Relaxed surfaces of TlAuS (Pmma)

Miller indices refer to the conventional cell with roughly a = 6.8 Å, b = 4.5 Å, c = 5.3 Å. A slab's termination, or an adsorbate's site, needn't be the most stable one. Unless it was free, the lattice is the bulk crystal's, which may come from another functional.

A (010) slab (8 Au, 8 S and 8 Tl atoms), relaxed in r2SCAN:
24
Lattice="5.3451 0 0 0 6.6936 0 0 0 32.5063" pbc="T T F"
Tl 3.082 5.02 7.662
S 3.378 1.673 9.1
Au 4.961 0.032 9.456
Au 4.961 3.315 9.456
S 1.17 5.02 9.774
Tl 1.495 1.673 11.5
Tl 3.533 5.02 11.912
S 3.649 1.673 13.803
Au 5.251 0.009 13.987
Au 5.251 3.337 13.987
S 1.49 5.02 14.175
Tl 1.628 1.673 16.126
Tl 3.717 5.02 16.38
S 3.855 1.673 18.331
Au 0.094 3.356 18.52
Au 0.094 6.684 18.52
S 1.696 5.02 18.703
Tl 1.812 1.673 20.595
Tl 3.85 5.02 21.006
S 4.175 1.673 22.732
Au 0.385 3.378 23.051
Au 0.385 6.662 23.051
S 1.968 5.02 23.406
Tl 2.263 1.673 24.844

A (010) slab (8 Au, 8 S and 8 Tl atoms), relaxed in r2SCAN with the first 12 atoms held:
24
Lattice="5.3451 0 0 0 6.6936 0 0 0 30.243" pbc="T T F"
Au 0 0 11.727
S 3.741 1.673 11.727
Au 0 3.347 11.727
S 1.604 5.02 11.727
Tl 1.625 1.673 13.99
Tl 3.72 5.02 13.99
Au 0 0 16.253
S 3.741 1.673 16.253
Au 0 3.347 16.253
S 1.604 5.02 16.253
Tl 1.625 1.673 18.516
Tl 3.72 5.02 18.516
S 3.793 1.673 7.238
S 1.552 5.02 7.238
Au 0 0 7.329
Au 0 3.347 7.329
Tl 1.683 1.673 9.326
Tl 3.663 5.02 9.326
S 3.748 1.673 20.919
S 1.597 5.02 20.919
Au 0 0 21.036
Au 0 3.347 21.036
Tl 1.747 1.673 22.954
Tl 3.598 5.02 22.954

A (011) slab (10 Au, 10 S and 10 Tl atoms), relaxed in r2SCAN:
30
Lattice="6.6936 0 0 0 7.0043 0 0 0 30.2909" pbc="T T F"
S 1.673 5.659 7.373
Tl 1.673 1.678 7.734
Au 0.001 4.386 8.339
Au 3.346 4.386 8.339
Tl 5.02 6.926 9.038
S 5.02 3.057 9.239
S 1.673 1.583 10.699
Tl 1.673 4.655 11.016
Au -0.001 0.323 11.685
Au 3.347 0.323 11.685
Tl 5.02 3.013 12.31
S 5.02 6.081 12.69
S 1.673 4.5 14.162
Tl 1.673 0.563 14.514
Au 0 3.234 15.145
Au 3.347 3.234 15.145
Tl 5.02 5.906 15.777
S 5.02 1.969 16.129
S 1.673 0.388 17.6
Tl 1.673 3.456 17.981
Au 0.001 6.146 18.605
Au 3.346 6.146 18.605
Tl 5.02 1.813 19.275
S 5.02 4.886 19.592
S 1.673 3.412 21.052
Tl 1.673 6.547 21.253
Au -0.001 2.082 21.952
Au 3.347 2.082 21.952
Tl 5.02 4.79 22.557
S 5.02 0.81 22.918

A (012) slab (10 Au, 10 S and 10 Tl atoms), relaxed in r2SCAN:
30
Lattice="6.6936 0 0 0 10.5133 0 0 0 26.3685" pbc="T T F"
S 1.673 0.495 7.628
Tl 5.02 1.954 8.379
Au 0.001 9.923 8.784
Au 3.346 9.923 8.784
Tl 1.673 7.249 9.031
S 1.673 4.244 9.454
S 5.02 8.824 9.962
Au 0.024 3.285 10.758
Au 3.323 3.285 10.758
Tl 5.02 5.901 10.788
Tl 1.673 0.634 11.164
S 1.673 8.009 11.918
S 5.02 2.315 12.019
Tl 5.02 9.843 12.81
Au 0 7.027 13.184
Au 3.347 7.027 13.184
Tl 1.673 4.212 13.559
S 1.673 1.226 14.35
S 5.02 6.046 14.451
Tl 5.02 2.907 15.204
Au 3.371 0.256 15.61
Au 6.669 0.256 15.61
Tl 1.673 8.153 15.581
S 1.673 5.231 16.407
S 5.02 9.81 16.915
Tl 5.02 6.805 17.338
Au 3.348 4.131 17.584
Au 6.693 4.131 17.584
Tl 1.673 1.587 17.99
S 5.02 3.047 18.74

A (001) slab (6 Au, 6 S and 6 Tl atoms), relaxed in r2SCAN:
18
Lattice="4.5266 0 0 0 6.6936 0 0 0 28.341" pbc="T T F"
S 2.263 5.02 7.203
Tl 0 1.673 7.452
Au 2.263 3.375 8.809
Au 2.263 6.666 8.809
S 2.263 1.673 10.406
Tl 0 5.02 10.46
Tl 0 1.673 12.541
S 2.263 5.02 12.568
Au 2.263 0 14.17
Au 2.263 3.347 14.17
S 2.263 1.673 15.773
Tl 0 5.02 15.8
Tl 0 1.673 17.881
S 2.263 5.02 17.935
Au 2.263 0.028 19.532
Au 2.263 3.319 19.532
Tl 0 5.02 20.889
S 2.263 1.673 21.138
